Relaxed point defects in MoGeSi5W2 (Fmm2)

Each is one defect in a periodic cell, named by the atoms that it adds and removes. Nearby atoms may have rearranged, and its site needn't be the most stable one. Unless it was free, the lattice is the bulk crystal's, which may come from another functional.

One interstitial H atom (Ge3HMo3Si15W6), relaxed in r2SCAN with the lattice free:
28
Lattice="-0.0013 0.0008 7.8676 6.8693 0.0052 19.6679 0.0066 6.8783 -19.6683" pbc="T T T"
Ge 0.039 6.871 -17.029
Mo 0.043 6.876 -11.785
Si 0.041 4.561 -10.474
W 0.043 4.574 -7.82
Mo 2.339 6.873 -7.844
Si 0.049 4.572 -5.181
Ge 2.346 6.869 -5.206
W 0.039 2.31 -3.89
W 2.333 4.574 -3.887
Si 0.024 2.301 -1.243
Si 2.326 4.614 -1.248
Si 0.044 2.318 1.32
Si 2.335 4.555 1.327
Si 4.629 6.88 1.325
Si 2.343 2.3 2.659
Si 4.623 4.595 2.675
H 1.192 1.159 4.845
Si 2.427 2.42 5.308
Si 4.623 4.561 5.263
Si 6.82 6.782 5.296
W 2.333 2.308 7.906
W 4.623 4.578 7.915
Si 2.325 0.004 9.183
Si 4.618 2.326 9.194
W 4.618 2.308 11.849
Si 4.64 2.284 14.486
Mo 4.624 0.003 15.763
Ge 4.596 0.01 18.397
